Relaxed point defects in La2O2Te (I4/mmm)

Each is one defect in a periodic cell, named by the atoms that it adds and removes. Nearby atoms may have rearranged, and its site needn't be the most stable one. Unless it was free, the lattice is the bulk crystal's, which may come from another functional.

One O vacancy (La24O23Te12, charge +1, atomic moments summing to 0.3 μB), relaxed in r2SCAN+rVV10:
59
Lattice="8.231 -8.231 0 10.2888 2.0578 -6.5297 10.2888 2.0578 6.5297" pbc="T T T"
Te 18.519 -6.149 -6.492
Te 14.4 -2.055 -6.527
La 16.365 -4.113 -4.525
La 12.342 0.002 -4.455
O 16.518 -6.114 -3.27
O 14.395 -4.113 -3.288
O 8.233 -2.053 -3.268
O 12.344 -2.058 -3.272
O 16.508 -2.105 -3.268
O 20.523 -2.111 -3.271
O 6.185 0.017 -3.264
O 14.403 0.002 -3.264
O 12.295 2.112 -3.266
O 10.29 -0.004 -3.242
O 18.516 0.006 -3.244
La 10.286 -6.177 -2.076
La 14.405 -6.163 -2.08
La 6.176 -2.053 -2.074
La 10.288 -2.079 -2.063
La 14.405 -2.058 -2.08
La 22.633 -2.061 -2.08
La 14.405 2.065 -2.076
La 18.52 2.082 -2.063
La 18.519 -1.961 -2.012
La 10.289 1.961 -2.006
Te 8.23 -4.136 0.038
Te 12.351 -4.115 -0.004
Te 16.486 -4.112 -0.044
Te 20.553 -4.115 -0.048
Te 24.684 -4.108 -0.001
Te 4.12 0 0.003
Te 8.231 -0.001 -0.001
Te 12.351 -0.003 -0.007
Te 16.462 0.009 -0.008
Te 20.574 0.009 -0.001
La 10.387 -6.177 2.005
La 14.428 -6.171 2.057
La 6.175 -2.057 2.072
La 10.282 -2.061 2.073
La 14.404 -2.06 2.071
La 18.514 -2.058 2.07
La 22.61 -2.059 2.056
La 10.294 2.059 2.073
La 14.404 2.061 2.07
La 18.523 2.063 2.075
O 12.355 -6.173 3.243
O 16.466 -6.167 3.267
O 14.406 -4.115 3.257
O 18.52 -4.113 3.258
O 22.634 -4.112 3.256
O 12.333 -2.072 3.266
O 16.461 -2.053 3.266
O 20.571 -2.061 3.265
O 6.177 0.004 3.258
O 10.287 -0.001 3.26
O 14.404 0.002 3.259
O 12.346 2.057 3.266
La 16.465 -4.107 4.453
La 12.343 0 4.453

One Te vacancy (La24O24Te11, charge +1, atomic moments summing to 0.3 μB), loosely relaxed in r2SCAN+rVV10:
59
Lattice="8.231 -8.231 0 10.2888 2.0578 -6.5297 10.2888 2.0578 6.5297" pbc="T T T"
La 16.45 -4.1 -4.447
La 12.361 -0.015 -4.45
O 16.462 -6.175 -3.283
O 14.406 -4.108 -3.255
O 18.522 -4.116 -3.271
O 12.355 -2.055 -3.26
O 16.457 -2.057 -3.259
O 6.162 -0.012 -3.251
O 10.285 0.001 -3.274
O 14.403 -0.005 -3.257
O 12.344 2.057 -3.282
La 10.311 -6.151 -2.11
La 14.404 -6.171 -2.076
La 6.156 -2.074 -2.071
La 10.289 -2.059 -2.077
La 18.523 -2.053 -2.076
La 22.654 -2.038 -2.078
La 18.502 2.039 -2.109
La 10.288 2.057 -2.083
La 14.405 2.061 -2.077
La 14.407 -2.054 -2.043
Te 8.236 -4.253 -0.01
Te 12.352 -4.107 -0.015
Te 16.494 -4.135 -0.009
Te 20.63 -4.059 -0.012
Te 24.844 -4.126 -0.01
Te 8.177 -0.056 -0.011
Te 3.968 0.007 -0.014
Te 12.315 0.023 -0.01
Te 16.463 -0.004 -0.006
Te 20.574 0.142 -0.005
La 14.404 -2.055 2.028
La 10.307 -6.155 2.088
La 14.404 -6.175 2.06
La 6.156 -2.075 2.056
La 10.287 -2.058 2.062
La 18.522 -2.053 2.06
La 22.655 -2.039 2.051
La 18.499 2.038 2.09
La 10.29 2.058 2.065
La 14.407 2.058 2.057
O 14.41 -4.108 3.239
O 22.65 -4.101 3.232
O 8.219 -2.069 3.241
O 12.353 -2.054 3.243
O 16.457 -2.059 3.243
O 20.593 -2.042 3.237
O 6.165 -0.01 3.236
O 14.403 -0.003 3.24
O 12.355 -6.163 3.276
O 16.465 -6.173 3.264
O 10.301 -4.103 3.27
O 18.526 -4.115 3.254
O 10.289 0.003 3.257
O 18.507 -0.013 3.274
O 12.348 2.061 3.265
La 16.452 -4.1 4.432
La 12.36 -0.012 4.434
Te 14.405 -2.057 6.519

One La vacancy (La23O24Te12, charge -3), relaxed in r2SCAN+rVV10:
59
Lattice="8.231 -8.231 0 10.2888 2.0578 -6.5297 10.2888 2.0578 6.5297" pbc="T T T"
La 16.506 -4.158 -4.404
La 12.306 0.042 -4.405
O 16.267 -6.175 -3.413
O 18.524 -3.914 -3.413
O 10.29 -0.194 -3.409
O 12.551 2.063 -3.421
O 12.36 -6.171 -3.256
O 10.292 -4.105 -3.25
O 16.451 2.057 -3.254
O 14.389 -4.093 -3.216
O 12.371 -2.074 -3.223
O 16.439 -2.039 -3.222
O 14.42 -0.023 -3.214
O 18.517 -0.011 -3.249
La 10.295 -6.169 -2.096
La 14.479 -6.175 -2.065
La 6.18 -2.051 -2.052
La 18.523 -2.129 -2.064
La 22.631 -2.059 -2.051
La 10.289 -1.984 -2.066
La 14.332 2.064 -2.064
La 18.517 2.056 -2.094
La 14.405 -2.057 -2.026
Te 4.119 -4.114 0.003
Te 8.223 -4.118 -0.036
Te 12.327 -4.135 0.033
Te 24.695 -4.105 -0.032
Te 4.113 -0.007 -0.034
Te 16.484 0.024 0.035
Te 20.59 0.004 -0.036
Te 16.408 -4.063 0.058
Te 20.635 -4.062 0.056
Te 8.175 -0.057 0.057
Te 12.403 -0.051 0.059
La 10.289 2.056 1.955
La 10.245 -6.217 2.111
La 14.383 -6.18 2.077
La 6.152 -2.079 2.109
La 10.282 -2.077 2.078
La 14.405 -2.059 2.077
La 18.526 -2.039 2.078
La 22.658 -2.037 2.107
La 14.426 2.062 2.077
La 18.567 2.103 2.116
O 16.473 -6.178 3.231
O 18.524 -4.127 3.225
O 10.286 0.013 3.225
O 12.336 2.061 3.23
O 12.373 -6.141 3.294
O 10.32 -4.087 3.287
O 14.411 -4.114 3.272
O 16.462 -2.065 3.28
O 12.348 -2.05 3.279
O 14.4 0 3.271
O 18.492 -0.025 3.287
O 16.437 2.028 3.292
La 16.476 -4.127 4.438
La 12.337 0.015 4.438
Te 18.518 -6.172 6.475

One interstitial O atom (La24O25Te12, charge -2), relaxed in r2SCAN+rVV10:
61
Lattice="8.231 -8.231 0 10.2888 2.0578 -6.5297 10.2888 2.0578 6.5297" pbc="T T T"
La 16.46 -4.136 -4.455
La 12.334 -0.016 -4.46
O 14.401 -4.129 -3.258
O 18.528 -4.117 -3.259
O 22.634 -4.131 -3.265
O 12.344 -2.07 -3.267
O 16.455 -2.08 -3.271
O 14.389 -0.02 -3.268
O 12.357 2.051 -3.266
O 16.461 -6.124 -3.222
O 6.11 -0.015 -3.216
O 10.344 -0.012 -3.22
La 10.293 -6.182 -2.07
La 14.4 -6.182 -2.065
La 6.167 -2.075 -2.065
La 10.286 -2.071 -2.069
La 14.396 -2.075 -2.069
La 18.522 -2.062 -2.072
La 22.634 -2.072 -2.062
La 14.412 2.043 -2.074
La 18.519 2.05 -2.075
La 10.294 2.052 -2.067
Te 8.395 -8.077 -0.002
Te 16.452 -4.159 -0.003
Te 20.524 -4.181 -0.003
Te 4.166 -4.082 0
Te 8.238 -4.098 0
Te 12.346 -4.126 -0.001
Te 24.531 -3.972 0
Te 16.286 -0.187 -0.002
Te 20.754 -0.196 -0.002
Te 4.14 -0.004 -0.002
Te 8.226 -0.011 -0.001
Te 12.313 -0.022 -0.002
O 18.536 2.008 -0.002
La 10.295 -6.183 2.066
La 14.399 -6.186 2.063
La 6.167 -2.078 2.067
La 10.289 -2.074 2.067
La 14.398 -2.078 2.069
La 18.52 -2.063 2.068
La 22.632 -2.074 2.06
La 10.294 2.049 2.059
La 14.411 2.04 2.072
La 18.515 2.049 2.069
O 16.462 -6.124 3.217
O 8.231 -2.128 3.225
O 6.112 -0.012 3.215
O 10.348 -0.01 3.214
O 10.289 -4.129 3.254
O 14.404 -4.13 3.256
O 18.529 -4.117 3.254
O 22.633 -4.13 3.263
O 12.346 -2.071 3.265
O 16.454 -2.082 3.27
O 20.574 -2.072 3.272
O 18.517 -0.071 3.302
O 14.389 -0.02 3.268
O 12.357 2.05 3.262
La 16.463 -4.136 4.453
La 12.335 -0.013 4.458

One interstitial O atom (La24O25Te12, charge -1, atomic moments summing to 0.6 μB), relaxed in r2SCAN+rVV10:
61
Lattice="8.231 -8.231 0 10.2888 2.0578 -6.5297 10.2888 2.0578 6.5297" pbc="T T T"
La 16.457 -4.123 -4.453
La 12.331 0.002 -4.454
O 14.396 -4.124 -3.252
O 18.516 -4.107 -3.256
O 12.335 -2.062 -3.27
O 16.446 -2.066 -3.272
O 14.381 -0.011 -3.27
O 18.506 -0.028 -3.277
O 12.342 2.061 -3.265
O 16.453 -6.125 -3.233
O 6.11 -0.007 -3.226
O 10.302 0 -3.247
La 10.28 -6.172 -2.069
La 14.397 -6.18 -2.058
La 18.51 -6.171 -2.069
La 6.157 -2.063 -2.071
La 10.274 -2.055 -2.075
La 14.387 -2.061 -2.067
La 18.505 -2.054 -2.077
La 22.642 -2.079 -2.094
La 14.398 2.047 -2.076
La 18.497 2.07 -2.063
Te 8.352 -8.092 0
Te 8.216 -4.083 0.001
Te 12.335 -4.117 -0.001
Te 16.459 -4.139 -0.001
Te 20.569 -4.125 0
Te 24.663 -4.1 0
Te 20.722 -0.151 -0.002
Te 16.3 -0.147 0
Te 4.119 -0.012 -0.001
Te 8.213 0.001 -0.001
Te 12.3 0 -0.001
Te 24.687 -0.006 0
O 19.058 1.474 -0.001
La 10.278 -6.174 2.065
La 14.397 -6.183 2.055
La 18.508 -6.173 2.065
La 6.159 -2.063 2.068
La 10.273 -2.056 2.072
La 14.386 -2.066 2.062
La 18.503 -2.058 2.075
La 22.641 -2.081 2.09
La 14.397 2.045 2.072
La 18.494 2.068 2.061
O 16.453 -6.124 3.23
O 14.397 -4.124 3.25
O 6.114 -0.005 3.225
O 10.305 0.002 3.243
O 12.34 -6.184 3.256
O 10.281 -4.117 3.257
O 18.517 -4.107 3.255
O 22.629 -4.124 3.269
O 12.333 -2.064 3.265
O 16.443 -2.07 3.269
O 20.568 -2.059 3.269
O 14.381 -0.012 3.263
O 18.506 -0.03 3.276
O 12.342 2.06 3.26
La 12.332 0.004 4.45
La 16.457 -4.123 4.454

One interstitial La atom (La25O24Te12, charge +3), loosely relaxed in r2SCAN+rVV10:
61
Lattice="8.231 -8.231 0 10.2888 2.0578 -6.5297 10.2888 2.0578 6.5297" pbc="T T T"
La 16.478 -4.093 -4.481
La 12.367 0.011 -4.478
La 8.458 0.223 -4.467
La 16.457 -0.005 -4.33
O 14.399 -4.147 -3.279
O 18.535 -4.132 -3.269
O 22.613 -4.106 -3.267
O 12.316 -2.065 -3.284
O 16.457 -2.11 -3.302
O 14.352 -0.011 -3.297
O 12.331 2.071 -3.277
O 12.317 -6.153 -3.212
O 16.507 -6.139 -3.225
O 10.314 -4.145 -3.21
O 10.322 0.042 -3.217
La 14.424 -6.167 -2.075
La 14.367 -2.098 -2.1
La 18.547 -2.093 -2.103
La 10.294 -2.04 -2.072
La 14.367 2.086 -2.101
La 18.551 2.095 -2.101
La 10.286 -6.174 -1.951
La 18.572 -6.122 -2.003
La 22.58 -2.112 -2.008
La 6.185 -2.033 -1.464
Te 16.461 0.001 -0.715
Te 8.253 -8.206 -0.026
Te 12.314 -4.151 -0.029
Te 24.699 -4.169 0.036
Te 8.222 -4.099 0.005
Te 16.459 -4.077 0.036
Te 20.579 -4.117 -0.029
Te 4.114 -0.012 0.009
Te 8.246 0.022 0.003
Te 12.385 -0.009 0.03
Te 20.533 -0.004 0.036
Te 24.675 -0.018 -0.015
La 14.169 -2.289 2.05
La 10.287 -6.176 2.063
La 14.387 -6.199 2.057
La 18.738 -2.279 2.072
La 10.262 -2.071 2.059
La 22.659 -2.039 2.076
La 16.463 -0.006 2.145
La 10.264 2.029 2.077
La 14.185 2.266 2.077
O 8.275 -2.056 3.237
O 16.454 -2.038 3.184
O 6.169 0.048 3.231
O 14.424 -0.008 3.185
O 18.495 0.002 3.201
O 16.467 2.018 3.225
O 16.466 -6.144 3.256
O 14.356 -4.151 3.305
O 10.298 -4.135 3.254
O 18.547 -4.141 3.317
O 12.309 -2.106 3.312
O 10.315 0.005 3.253
O 12.32 2.08 3.325
La 16.442 -4.113 4.454
La 12.342 -0.022 4.458

One interstitial La atom (La25O24Te12, charge +2, atomic moments summing to 0.6 μB), loosely relaxed in r2SCAN+rVV10:
61
Lattice="8.231 -8.231 0 10.2888 2.0578 -6.5297 10.2888 2.0578 6.5297" pbc="T T T"
La 16.472 -4.096 -4.483
La 12.366 0.011 -4.48
La 8.452 0.217 -4.462
O 14.396 -4.152 -3.273
O 18.534 -4.13 -3.269
O 22.616 -4.107 -3.267
O 12.312 -2.065 -3.278
O 16.455 -2.121 -3.319
O 14.342 -0.012 -3.315
O 12.332 2.073 -3.274
O 12.313 -6.154 -3.212
O 16.507 -6.141 -3.225
O 10.312 -4.149 -3.209
O 10.321 0.044 -3.217
La 14.422 -6.18 -2.068
La 14.379 -2.085 -2.114
La 18.535 -2.079 -2.117
La 10.286 -2.041 -2.069
La 14.383 2.073 -2.115
La 18.538 2.081 -2.105
La 18.572 -6.119 -2.006
La 22.581 -2.112 -2.01
La 10.288 -6.173 -1.934
La 6.181 -2.05 -1.408
Te 16.454 -0.007 -0.727
Te 24.693 -4.176 0.038
Te 8.246 -4.132 0.01
Te 12.332 -4.132 -0.02
Te 16.461 -4.064 0.034
Te 20.579 -4.118 -0.001
Te 4.095 0.013 0.011
Te 8.272 0.044 0.006
Te 12.39 -0.002 0.033
Te 20.526 -0.004 0.034
Te 24.654 -0.044 0.001
La 10.287 -6.176 2.061
La 14.39 -6.201 2.052
La 14.18 -2.277 2.058
La 18.73 -2.27 2.073
La 6.169 -2.062 2.123
La 10.262 -2.071 2.055
La 22.658 -2.037 2.081
La 10.261 2.029 2.083
La 14.191 2.26 2.078
La 16.467 0.001 2.176
O 8.285 -2.055 3.22
O 16.454 -2.058 3.191
O 14.4 -0.005 3.182
O 18.523 0 3.198
O 6.172 0.058 3.216
O 16.465 2.049 3.218
O 16.467 -6.143 3.26
O 14.356 -4.151 3.302
O 10.299 -4.134 3.256
O 18.551 -4.139 3.317
O 12.309 -2.106 3.31
O 10.317 0.005 3.256
O 12.319 2.085 3.324
La 16.441 -4.108 4.455
La 12.349 -0.02 4.459
Te 18.529 -6.163 6.507

O in place of one La atom (La23O25Te12, charge -1), loosely relaxed in r2SCAN+rVV10:
60
Lattice="8.231 -8.231 0 10.2888 2.0578 -6.5297 10.2888 2.0578 6.5297" pbc="T T T"
La 12.282 -0.018 -4.487
La 16.534 -4.171 -4.407
La 12.375 -4.074 -4.372
O 16.184 -6.234 -3.561
O 10.275 -0.241 -3.465
O 12.515 1.991 -3.485
O 18.535 -3.988 -3.387
O 16.477 -2.06 -3.251
O 14.425 -0.084 -3.346
O 16.465 1.98 -3.297
O 14.403 -4.105 -3.238
O 8.212 -2.105 -3.225
O 12.367 -2.07 -3.22
La 14.337 1.94 -2.188
La 18.53 1.96 -2.164
La 10.289 -6.211 -2.128
La 14.452 -6.247 -2.138
La 18.546 -2.158 -2.07
La 10.284 -1.992 -2.078
La 14.427 -2.048 -2.083
La 6.201 -2.109 -2.038
Te 8.368 -4.184 -0.078
Te 28.524 -4.167 -0.097
Te 3.989 -0.056 -0.084
Te 20.624 -0.068 -0.086
Te 12.667 -4.171 -0.022
Te 24.117 -4.167 -0.011
Te 16.314 -4.059 -0.007
Te 21.176 -4.14 -0.03
Te 8.127 -0.074 0.019
Te 12.396 -0.064 0.036
Te 16.509 0.024 -0.013
O 18.325 -3.549 0.059
La 6.182 -2.141 2.032
La 10.277 -2.111 2.009
La 18.544 -2.062 2.033
La 10.267 1.999 1.956
La 10.237 -6.273 2.079
La 14.376 -6.269 2.062
La 14.424 -2.042 2.065
La 14.407 1.937 2.137
La 18.558 2.003 2.08
O 12.371 -6.205 3.221
O 16.456 -6.229 3.218
O 18.533 -4.176 3.154
O 10.33 -4.128 3.213
O 14.437 -4.15 3.217
O 8.256 -2.1 3.205
O 12.344 -2.054 3.202
O 16.487 -2.087 3.242
O 10.273 -0.028 3.175
O 12.295 2.008 3.217
O 22.63 -4.17 3.273
O 20.587 -2.089 3.273
O 14.387 -0.064 3.325
O 16.428 1.945 3.284
La 12.36 -4.099 4.34
La 16.496 -4.134 4.353
La 12.303 -0.04 4.424
Te 14.491 -2.176 6.481

O in place of one La atom (La23O25Te12, charge -3), relaxed in r2SCAN+rVV10:
60
Lattice="8.231 -8.231 0 10.2888 2.0578 -6.5297 10.2888 2.0578 6.5297" pbc="T T T"
La 12.289 0.056 -4.456
La 16.514 -4.171 -4.433
O 12.54 2.066 -3.452
O 16.266 -6.186 -3.444
O 18.533 -3.92 -3.447
O 10.283 -0.186 -3.446
O 10.307 -4.096 -3.268
O 14.386 -4.099 -3.265
O 12.363 -2.06 -3.279
O 16.444 -2.047 -3.267
O 14.404 -0.019 -3.272
O 16.442 2.031 -3.27
La 10.299 -6.182 -2.135
La 14.456 -6.201 -2.12
La 6.189 -2.068 -2.079
La 18.546 -2.12 -2.115
La 22.646 -2.074 -2.075
La 10.29 -1.966 -2.095
La 14.386 -2.039 -2.124
La 18.53 2.041 -2.13
La 14.315 2.055 -2.093
O 17.914 -5.543 -0.197
Te 16.504 -4.211 -0.08
Te 24.709 -4.158 -0.066
Te 8.281 -4.144 -0.067
Te 4.098 -0.003 -0.062
Te 20.589 0.019 -0.063
Te 12.457 -4.106 0.001
Te 20.716 -3.955 0.034
Te 8.08 -0.142 0.037
Te 12.412 -0.058 0.025
Te 16.452 -0.101 0.001
La 10.309 2.029 1.889
La 10.296 -2.079 2.044
La 14.418 2.047 2.041
La 10.25 -6.221 2.074
La 14.385 -6.212 2.065
La 6.157 -2.085 2.068
La 14.393 -2.05 2.094
La 18.553 -2.04 2.06
La 22.655 -2.042 2.063
La 18.564 2.098 2.078
O 16.46 -6.197 3.208
O 10.341 -4.091 3.243
O 14.428 -4.129 3.235
O 18.539 -4.117 3.192
O 22.65 -4.119 3.229
O 8.235 -2.083 3.239
O 16.474 -2.084 3.24
O 10.295 -0.045 3.219
O 12.385 2.048 3.223
O 16.433 2.004 3.247
O 12.374 -6.154 3.265
O 12.366 -2.058 3.263
O 14.402 -0.017 3.254
O 18.5 -0.027 3.254
La 16.496 -4.151 4.404
La 12.333 0.015 4.426
Te 18.516 -6.17 6.445
Te 14.431 -2.079 6.497

O in place of one La atom (La23O25Te12, charge -5), relaxed in r2SCAN+rVV10:
60
Lattice="8.231 -8.231 0 10.2888 2.0578 -6.5297 10.2888 2.0578 6.5297" pbc="T T T"
Te 14.33 -2.02 -6.479
La 16.456 -4.091 -4.359
La 20.493 -4.107 -4.375
La 8.289 0.065 -4.368
La 12.175 -3.974 -4.268
La 12.26 0.047 -4.349
O 16.245 -6.127 -3.411
O 18.495 -3.868 -3.357
O 12.538 2.109 -3.401
O 10.275 -0.036 -3.338
O 12.35 -6.155 -3.191
O 16.429 -1.966 -3.2
O 6.129 0.038 -3.212
O 14.421 0.053 -3.183
O 14.383 -4.021 -3.144
O 8.106 -1.955 -3.063
O 12.453 -1.95 -3.023
O 10.266 -4.282 -2.666
La 14.451 -6.107 -2.055
La 10.277 -1.953 -2.072
La 18.513 -2.023 -2.063
La 22.624 -1.959 -2.062
La 14.328 2.126 -2.058
La 6.132 -1.984 -1.982
La 10.285 -6.278 -1.911
La 14.436 -1.986 -1.947
Te 20.56 0.25 -0.539
Te 8.185 -8.179 0.003
Te 24.681 -4.044 -0.034
Te 4.105 0.006 0.035
Te 8.139 -4.052 0.073
Te 12.371 -4.084 0.129
Te 16.426 -3.989 0.073
Te 20.635 -3.916 0.074
Te 8.136 0.049 0.087
Te 12.425 0.052 0.079
Te 16.528 0.089 0.062
La 18.517 -6.054 1.924
La 14.364 -6.088 2.089
La 6.114 -2.014 2.106
La 10.267 -2.001 2.085
La 14.463 -1.985 2.083
O 20.597 -0.621 2.101
La 14.437 2.154 2.089
La 18.727 -1.904 2.217
O 10.267 0.145 3.098
O 16.452 -6.078 3.212
O 8.177 -1.99 3.211
O 12.383 -1.979 3.199
O 12.34 2.105 3.19
O 12.35 -6.072 3.317
O 18.524 -4.108 3.282
O 10.302 -4.038 3.26
O 14.417 -4.037 3.291
O 16.459 -1.993 3.348
O 6.125 0.082 3.263
O 14.409 0.07 3.268
La 8.226 0.097 4.38
La 12.31 0.072 4.376
La 16.496 -4.046 4.455

O in place of one La atom (La23O25Te12, charge -2, atomic moments summing to 0.6 μB), relaxed in r2SCAN+rVV10:
60
Lattice="8.231 -8.231 0 10.2888 2.0578 -6.5297 10.2888 2.0578 6.5297" pbc="T T T"
La 12.292 0.005 -4.478
La 16.528 -4.195 -4.425
O 16.265 -6.227 -3.476
O 10.289 -0.224 -3.459
O 12.533 2.003 -3.453
O 18.532 -3.996 -3.397
O 14.392 -4.129 -3.283
O 22.668 -4.146 -3.262
O 12.361 -2.096 -3.286
O 16.463 -2.081 -3.25
O 14.426 -0.066 -3.325
O 16.466 1.982 -3.283
La 14.46 -6.253 -2.156
La 10.3 -6.21 -2.155
La 18.536 -2.191 -2.052
La 6.205 -2.105 -2.074
La 14.389 -2.058 -2.115
La 22.649 -2.085 -2.105
La 10.294 -2.009 -2.116
La 14.341 1.97 -2.131
La 18.527 1.991 -2.132
Te 8.335 -4.167 -0.064
Te 24.611 -4.157 -0.058
Te 20.605 -0.056 -0.074
Te 4.061 -0.043 -0.071
Te 12.548 -4.205 -0.005
Te 20.934 -4.164 -0.003
Te 16.082 -4.025 0.004
Te 8.162 -0.055 0.016
Te 12.375 -0.104 0.021
Te 16.467 -0.046 -0.006
O 18.045 -3.479 0.066
La 10.293 2.009 1.926
La 10.283 -2.12 2.047
La 18.546 -2.084 2.013
La 10.243 -6.271 2.101
La 14.376 -6.261 2.087
La 6.186 -2.14 2.057
La 14.386 -2.059 2.078
La 22.676 -2.062 2.073
La 14.428 1.973 2.058
La 18.571 2.036 2.071
O 16.48 -6.219 3.189
O 18.528 -4.185 3.156
O 22.65 -4.173 3.218
O 10.342 -4.139 3.248
O 8.252 -2.101 3.234
O 16.475 -2.107 3.232
O 20.611 -2.098 3.24
O 10.284 -0.017 3.182
O 12.318 2.012 3.187
O 16.439 1.954 3.243
O 14.42 -4.152 3.25
O 12.337 -2.072 3.254
O 14.391 -0.042 3.285
O 18.503 -0.047 3.273
La 16.484 -4.154 4.388
La 12.322 -0.021 4.426
Te 10.196 2.017 6.437
Te 14.462 -2.108 6.49

O in place of one La atom (La23O25Te12, charge -4, atomic moments summing to 0.7 μB), relaxed in r2SCAN+rVV10:
60
Lattice="8.231 -8.231 0 10.2888 2.0578 -6.5297 10.2888 2.0578 6.5297" pbc="T T T"
Te 14.343 -2.006 -6.478
La 16.465 -4.091 -4.362
La 20.504 -4.1 -4.374
La 8.271 0.09 -4.37
La 12.287 0.078 -4.356
La 12.238 -4.004 -4.316
O 16.245 -6.119 -3.395
O 18.499 -3.865 -3.366
O 10.278 -0.07 -3.373
O 12.541 2.116 -3.391
O 12.346 -6.136 -3.193
O 14.379 -4.023 -3.152
O 16.427 -1.97 -3.193
O 6.133 0.04 -3.202
O 14.418 0.049 -3.177
O 8.141 -1.981 -3.108
O 12.411 -1.972 -3.078
O 10.277 -4.181 -2.855
La 18.507 -2.049 -2.051
La 10.275 -1.919 -2.071
La 18.5 2.152 -2.107
La 10.286 -6.197 -1.953
La 14.457 -6.104 -2.038
La 6.151 -1.985 -1.99
La 14.413 -1.991 -1.961
La 22.631 -1.984 -2.046
La 14.326 2.126 -2.042
Te 20.564 0.2 -0.367
Te 8.201 -8.161 -0.009
Te 24.677 -4.037 -0.012
Te 4.108 0.034 0.023
Te 12.343 -4.078 0.113
Te 8.162 -4.048 0.057
Te 16.419 -3.99 0.09
Te 20.63 -3.946 0.068
Te 8.158 0.034 0.091
Te 12.412 0.036 0.089
Te 16.51 0.088 0.067
O 20.583 -0.626 1.767
La 18.516 -6.077 1.961
La 14.37 -6.097 2.094
La 6.131 -2.014 2.13
La 10.271 -2.004 2.095
La 14.435 -1.988 2.1
La 14.429 2.149 2.104
La 18.644 -1.942 2.173
O 16.457 -6.092 3.236
O 10.271 0.113 3.186
O 12.336 2.116 3.228
O 12.358 -6.078 3.32
O 18.524 -4.09 3.283
O 10.305 -4.027 3.293
O 14.413 -4.043 3.298
O 8.202 -1.992 3.274
O 12.359 -1.98 3.263
O 16.452 -1.995 3.343
O 6.137 0.077 3.285
O 14.402 0.071 3.285
La 12.328 0.085 4.421
La 16.484 -4.049 4.466

Te in place of one La atom (La23O24Te13, charge +1), loosely relaxed in r2SCAN+rVV10:
60
Lattice="8.231 -8.231 0 10.2888 2.0578 -6.5297 10.2888 2.0578 6.5297" pbc="T T T"
Te 18.52 -6.167 -6.511
Te 14.405 -2.062 -6.507
La 16.419 -4.072 -4.521
La 12.387 -0.045 -4.521
O 22.587 -4.162 -3.268
O 14.435 -4.145 -3.269
O 16.485 -2.091 -3.271
O 20.535 -2.107 -3.281
O 8.271 -2.009 -3.274
O 12.321 -2.023 -3.272
O 6.22 0.045 -3.268
O 14.371 0.025 -3.266
O 12.368 -6.172 -3.23
O 16.677 -6.167 -3.234
O 18.519 -4.327 -3.232
O 10.286 -4.091 -3.222
O 18.515 -0.028 -3.224
O 10.29 0.216 -3.232
O 12.13 2.054 -3.232
O 16.439 2.057 -3.227
Te 18.518 -6.17 -2.418
La 10.272 -6.19 -2.092
La 14.405 -2.058 -2.055
La 22.617 -2.069 -2.066
La 6.184 -2.043 -2.063
La 18.54 2.073 -2.089
La 14.422 -6.17 -2.032
La 18.52 -2.079 -2.033
La 10.288 -2.033 -2.038
La 14.383 2.054 -2.033
Te 8.232 -4.145 0.021
Te 12.322 -4.121 -0.009
Te 16.4 -4.057 0.013
Te 20.631 -4.07 0.024
Te 24.71 -4.116 0.029
Te 8.181 -0.056 0.028
Te 12.404 -0.053 0.013
Te 4.085 0 0.031
Te 16.471 0.013 -0.012
Te 20.583 0.024 0.021
La 10.326 -6.143 2.005
La 18.484 2.023 2.007
La 10.283 2.058 1.96
La 14.407 -6.186 2.072
La 10.275 -2.056 2.072
La 14.403 -2.063 2.088
La 18.527 -2.061 2.072
La 22.615 -2.074 2.086
La 6.187 -2.041 2.085
La 14.4 2.066 2.079
O 16.467 -6.179 3.232
O 18.522 -4.121 3.224
O 10.285 0.007 3.221
O 12.335 2.06 3.227
O 14.385 -4.137 3.277
O 12.327 -2.076 3.28
O 16.478 -2.04 3.283
O 14.419 0.016 3.273
La 16.475 -4.129 4.419
La 12.331 0.014 4.42

Te in place of one La atom (La23O24Te13, charge -1), loosely relaxed in r2SCAN+rVV10:
60
Lattice="8.231 -8.231 0 10.2888 2.0578 -6.5297 10.2888 2.0578 6.5297" pbc="T T T"
La 16.515 -4.179 -4.424
La 12.277 0.055 -4.428
O 16.261 -6.185 -3.405
O 18.523 -3.927 -3.401
O 10.27 -0.19 -3.398
O 12.532 2.064 -3.41
O 14.376 -4.1 -3.265
O 12.359 -2.079 -3.272
O 16.43 -2.047 -3.266
O 14.408 -0.029 -3.262
La 14.42 -6.178 -2.115
La 10.311 -6.148 -2.054
La 6.155 -2.071 -2.091
La 14.394 -2.063 -2.102
La 18.513 -2.088 -2.112
La 22.634 -2.056 -2.087
La 10.283 -2.034 -2.115
La 18.48 2.02 -2.055
La 14.368 2.054 -2.115
Te 10.28 2.052 -0.904
Te 16.457 -4.123 -0.056
Te 20.561 -4.127 -0.064
Te 8.221 -0.008 -0.053
Te 12.34 -0.01 -0.055
Te 8.224 -4.067 -0.034
Te 12.381 -4.084 0.009
Te 24.627 -4.129 -0.03
Te 20.562 -0.061 -0.03
Te 4.156 -0.003 -0.033
Te 16.409 -0.043 0.011
La 10.235 -6.223 2.101
La 14.383 -6.183 2.082
La 6.125 -2.103 2.072
La 10.278 -2.077 2.081
La 14.391 -2.067 2.086
La 18.512 -2.053 2.084
La 22.659 -2.028 2.071
La 14.403 2.052 2.083
La 18.555 2.097 2.105
La 10.281 2.049 2.187
O 14.415 -4.109 3.249
O 22.618 -4.109 3.232
O 8.211 -2.06 3.236
O 20.578 -2.07 3.239
O 6.171 -0.019 3.234
O 14.374 -0.02 3.245
O 16.426 -6.184 3.314
O 12.375 -6.141 3.268
O 10.318 -4.081 3.263
O 18.513 -4.096 3.308
O 16.437 -2.085 3.252
O 12.353 -2.045 3.256
O 10.276 -0.034 3.307
O 18.475 -0.043 3.263
O 16.413 2.015 3.267
O 12.362 2.052 3.317
La 16.44 -4.11 4.499
La 12.349 -0.019 4.499
Te 14.393 -2.067 6.515
Te 10.276 2.049 6.487
